Relaxed structures: P6/mmm TiB2(10-11) on Fm-3m TaC(100)

7 cells of TiB2(10-11) on 9 of TaC(100), with [11-2-3] along [001]; the film is strained by +2.4% and −0.8% in the plane and +0.0% along its normal. The learned potential PET-MAD placed the film on the substrate, for up to three pairs of terminations. DFT then relaxed up to 6 Å on each side of the interface, with the rest of the substrate held and the rest of the film rigid, and the same atoms of each slab alone.

The interface (84 B, 54 C, 54 Ta and 42 Ti atoms), relaxed in r2SCAN+rVV10:
234
Lattice="3.1504 3.1504 0 -15.7519 12.6015 0 0 0 38.4" pbc="T T F"
C 0.004 0.003 7.271
C -3.147 3.153 7.271
C 0.004 3.153 7.271
C -6.297 6.303 7.271
C -3.147 6.303 7.271
C -9.447 9.454 7.271
C -6.297 9.454 7.271
C -12.598 12.604 7.271
C -9.447 12.604 7.271
Ta -1.571 1.579 7.493
Ta 1.579 1.579 7.493
Ta -4.721 4.73 7.493
Ta -1.571 4.73 7.493
Ta -7.872 7.88 7.493
Ta -4.721 7.88 7.493
Ta -11.022 11.03 7.493
Ta -7.872 11.03 7.493
Ta -11.022 14.181 7.493
Ta 0 0 9.63
C -1.575 1.576 9.551
C 1.576 1.576 9.551
Ta -3.15 3.15 9.63
Ta 0 3.15 9.63
C -4.725 4.726 9.551
C -1.575 4.726 9.551
Ta -6.3 6.301 9.63
Ta -3.15 6.301 9.63
C -7.875 7.876 9.551
C -4.725 7.876 9.551
Ta -9.451 9.451 9.63
Ta -6.3 9.451 9.63
C -11.026 11.027 9.551
C -7.875 11.027 9.551
Ta -12.601 12.601 9.63
Ta -9.451 12.601 9.63
C -11.026 14.177 9.551
C 0 0 11.802
Ta -1.575 1.575 11.802
Ta 1.575 1.575 11.802
C -3.15 3.15 11.802
C 0 3.15 11.802
Ta -4.726 4.726 11.802
Ta -1.575 4.726 11.802
C -6.301 6.301 11.802
C -3.15 6.301 11.802
Ta -7.876 7.876 11.802
Ta -4.726 7.876 11.802
C -9.451 9.451 11.802
C -6.301 9.451 11.802
Ta -11.026 11.026 11.802
Ta -7.876 11.026 11.802
C -12.601 12.601 11.802
C -9.451 12.601 11.802
Ta -11.026 14.177 11.802
C 1.558 1.57 14.03
C -4.715 4.731 14.019
C -1.568 4.725 14.05
Ta -6.285 6.307 14.03
C -7.869 7.881 13.991
C -4.713 7.884 13.999
Ta -6.296 9.457 14.033
C -7.876 11.028 14.035
C -11.044 14.168 14.04
C -1.577 1.571 14.065
Ta 0.002 3.147 14.085
Ta 3.139 3.138 14.065
Ta -3.145 3.15 14.081
Ta -3.137 6.305 14.059
Ta -9.451 9.45 14.067
C -11.035 11.024 14.055
Ta -12.623 12.596 14.079
Ta -9.46 12.6 14.11
C -3.134 3.159 16.241
C -6.262 6.32 16.233
Ta -7.872 7.908 16.2
Ta -4.659 7.885 16.211
C -6.285 9.473 16.21
Ta -11.032 11.012 16.223
C -12.636 12.577 16.236
Ta -1.579 1.583 16.316
Ta 1.518 1.57 16.28
C -0.005 3.15 16.306
C 3.116 3.133 16.288
Ta -4.682 4.731 16.267
Ta -1.562 4.729 16.274
C -3.117 6.311 16.261
C -9.452 9.455 16.29
Ta -7.896 11.046 16.313
C -9.465 12.588 16.31
Ta -11.058 14.132 16.271
Ta -6.205 9.397 18.346
Ta -12.778 12.594 18.341
Ta -3.174 3.159 18.372
Ta -6.233 6.382 18.398
Ta -3.164 6.37 18.441
C -7.844 7.878 18.351
Ta -9.515 12.623 18.445
C 1.462 1.523 18.507
Ta 0.076 3.205 18.476
C -4.69 4.722 18.52
C -4.622 7.954 18.457
Ta -9.335 9.349 18.495
Ta -12.653 15.628 18.511
C -7.828 11.016 18.617
C -11.121 14.116 18.728
C -1.553 4.707 18.771
C -1.509 1.643 18.923
C -11.111 11.155 19.188
B -0.898 5.123 20.345
B -14.17 11.804 20.33
B 1.825 3.862 20.365
B -11.613 10.392 20.509
B -6.346 7.84 20.552
Ti 0.996 1.609 20.735
B -3.55 6.533 20.71
Ti -1.864 2.986 20.816
Ti -4.611 4.403 20.767
B -8.971 9.144 20.76
Ti -4.23 8.765 20.89
Ti -6.919 10.183 20.935
Ti -9.498 11.393 20.941
Ti -12.042 12.818 20.906
B -12.688 15.268 21.026
B 0.245 3.91 21.081
B -5.214 6.647 21.143
B -2.445 5.356 21.216
B -13.147 10.674 21.211
B -7.874 7.979 21.274
B -10.544 9.293 21.297
B -0.191 2.924 22.465
B -2.92 4.273 22.506
B -5.644 5.63 22.535
B -13.211 14.202 22.454
B -8.342 6.95 22.585
B -7.867 11.457 22.626
B -10.515 12.824 22.558
Ti 1.953 3.915 22.777
Ti -0.785 5.252 22.823
Ti -14.245 12.031 22.821
Ti -3.496 6.607 22.908
Ti -6.208 7.937 22.906
Ti -11.565 10.656 22.911
Ti -8.899 9.291 22.958
B 0.936 1.758 23.156
B -1.793 3.09 23.174
B -4.514 4.446 23.194
B -4.073 8.927 23.232
B -12.125 13.017 23.198
B -6.766 10.274 23.266
B -9.446 11.64 23.264
B 0.438 0.738 24.534
B -2.269 2.08 24.541
B -1.821 6.577 24.56
B -4.529 7.927 24.585
B -7.226 9.273 24.603
B -9.928 10.636 24.602
B -12.62 11.998 24.565
Ti -0.137 3.064 24.873
Ti -2.844 4.41 24.894
Ti -5.552 5.756 24.915
Ti -8.249 7.101 24.931
Ti -7.8 11.611 24.941
Ti -10.493 12.975 24.91
Ti -13.19 14.331 24.878
B 1.987 4.055 25.246
B -0.713 5.405 25.246
B -3.414 6.755 25.246
B -6.114 8.105 25.246
B -8.815 9.455 25.246
B -11.515 10.806 25.246
B -14.215 12.156 25.246
B 1.511 3.038 26.599
B -1.189 4.388 26.599
B -3.89 5.738 26.599
B -6.59 7.088 26.599
B -9.291 8.438 26.599
B -11.991 9.789 26.599
B -11.541 14.289 26.599
Ti 0.49 0.871 26.938
Ti -2.211 2.221 26.938
Ti -1.761 6.722 26.938
Ti -4.461 8.072 26.938
Ti -7.161 9.422 26.938
Ti -9.862 10.772 26.938
Ti -12.562 12.123 26.938
B -0.083 3.202 27.261
B -2.783 4.552 27.261
B -5.484 5.902 27.261
B -8.184 7.252 27.261
B -7.734 11.753 27.261
B -10.434 13.103 27.261
B -13.135 14.453 27.261
B -0.554 2.197 28.631
B -3.255 3.547 28.631
B -5.955 4.897 28.631
B -5.505 9.398 28.631
B -8.205 10.748 28.631
B -10.906 12.098 28.631
B -13.606 13.448 28.631
Ti 1.575 3.179 28.936
Ti -1.125 4.529 28.936
Ti -3.826 5.879 28.936
Ti -6.526 7.229 28.936
Ti -9.226 8.579 28.936
Ti -11.927 9.929 28.936
Ti -11.477 14.43 28.936
B 0.552 1.009 29.304
B -2.149 2.359 29.304
B -1.699 6.86 29.304
B -4.399 8.21 29.304
B -7.099 9.56 29.304
B -9.8 10.91 29.304
B -12.5 12.261 29.304
B 0.535 4.508 30.775
B -2.165 5.858 30.775
B -4.866 7.208 30.775
B -7.566 8.558 30.775
B -10.266 9.908 30.775
B -12.967 11.258 30.775
B -15.667 12.609 30.775
Ti -0.471 2.382 30.935
Ti -3.172 3.732 30.935
Ti -5.872 5.082 30.935
Ti -5.422 9.583 30.935
Ti -8.122 10.933 30.935
Ti -10.823 12.283 30.935
Ti -13.523 13.633 30.935
B 1.607 3.257 31.234
B -1.093 4.607 31.234
B -3.794 5.957 31.234
B -6.494 7.308 31.234
B -9.194 8.658 31.234
B -11.895 10.008 31.234
B -11.445 14.508 31.234

The strained slab of P6/mmm TiB2(10-11) alone (84 B and 42 Ti atoms), relaxed in r2SCAN+rVV10:
126
Lattice="3.1504 3.1504 0 -15.7519 12.6015 0 0 0 24" pbc="T T F"
B 1.91 3.842 6.678
B -0.79 5.192 6.678
B -3.49 6.543 6.678
B -6.191 7.893 6.678
B -8.891 9.243 6.678
B -11.591 10.593 6.678
B -14.292 11.943 6.678
Ti 0.829 1.544 6.964
Ti -1.871 2.894 6.965
Ti -4.572 4.244 6.965
Ti -4.122 8.745 6.965
Ti -6.822 10.095 6.965
Ti -9.522 11.445 6.965
Ti -12.223 12.795 6.965
B 0.281 3.935 7.153
B -2.42 5.285 7.153
B -5.12 6.635 7.153
B -7.82 7.985 7.153
B -10.521 9.336 7.153
B -13.221 10.686 7.153
B -12.771 15.186 7.153
B -0.2 2.901 8.586
B -2.9 4.252 8.586
B -5.601 5.602 8.586
B -8.301 6.952 8.586
B -7.851 11.453 8.586
B -10.551 12.803 8.586
B -13.251 14.153 8.586
Ti 1.923 3.882 8.983
Ti -0.777 5.232 8.983
Ti -3.478 6.582 8.983
Ti -6.178 7.932 8.983
Ti -8.878 9.283 8.983
Ti -11.579 10.633 8.983
Ti -14.279 11.983 8.983
B 0.906 1.716 9.277
B -1.794 3.067 9.277
B -4.495 4.417 9.277
B -7.195 5.767 9.277
B -6.745 10.267 9.277
B -9.445 11.618 9.277
B -12.146 12.968 9.277
B 0.435 0.715 10.653
B -2.265 2.065 10.653
B -1.815 6.566 10.653
B -4.516 7.916 10.653
B -7.216 9.266 10.653
B -9.916 10.616 10.653
B -12.617 11.966 10.653
Ti -0.139 3.041 10.979
Ti -2.839 4.392 10.979
Ti -5.54 5.742 10.979
Ti -8.24 7.092 10.979
Ti -7.79 11.592 10.979
Ti -10.49 12.943 10.979
Ti -13.191 14.293 10.979
B 1.992 4.033 11.322
B -0.708 5.383 11.322
B -3.408 6.733 11.322
B -6.109 8.083 11.322
B -8.809 9.433 11.322
B -11.509 10.784 11.322
B -14.21 12.134 11.322
B 1.516 3.016 12.675
B -1.184 4.366 12.675
B -3.884 5.716 12.675
B -6.585 7.066 12.675
B -9.285 8.417 12.675
B -11.985 9.767 12.675
B -11.535 14.267 12.675
Ti 0.495 0.849 13.015
Ti -2.205 2.199 13.015
Ti -1.755 6.7 13.015
Ti -4.455 8.05 13.015
Ti -7.156 9.4 13.015
Ti -9.856 10.751 13.015
Ti -12.556 12.101 13.015
B -0.077 3.18 13.337
B -2.778 4.53 13.337
B -5.478 5.88 13.337
B -8.178 7.231 13.337
B -7.728 11.731 13.337
B -10.429 13.081 13.337
B -13.129 14.431 13.337
B -0.549 2.175 14.707
B -3.249 3.525 14.707
B -5.95 4.875 14.707
B -5.499 9.376 14.707
B -8.2 10.726 14.707
B -10.9 12.076 14.707
B -13.6 13.427 14.707
Ti 1.581 3.157 15.012
Ti -1.12 4.507 15.012
Ti -3.82 5.857 15.012
Ti -6.521 7.207 15.012
Ti -9.221 8.557 15.012
Ti -11.921 9.908 15.012
Ti -11.471 14.408 15.012
B 0.557 0.987 15.38
B -2.143 2.337 15.38
B -1.693 6.838 15.38
B -4.393 8.188 15.38
B -7.094 9.538 15.38
B -9.794 10.888 15.38
B -12.494 12.239 15.38
B 0.541 4.486 16.852
B -2.16 5.836 16.852
B -4.86 7.186 16.852
B -7.561 8.536 16.852
B -10.261 9.886 16.852
B -12.961 11.236 16.852
B -15.662 12.587 16.852
Ti -0.466 2.36 17.011
Ti -3.166 3.71 17.011
Ti -5.866 5.061 17.011
Ti -5.416 9.561 17.011
Ti -8.117 10.911 17.011
Ti -10.817 12.261 17.011
Ti -13.517 13.612 17.011
B 1.613 3.235 17.31
B -1.088 4.585 17.31
B -3.788 5.936 17.31
B -6.488 7.286 17.31
B -9.189 8.636 17.31
B -11.889 9.986 17.31
B -11.439 14.487 17.31
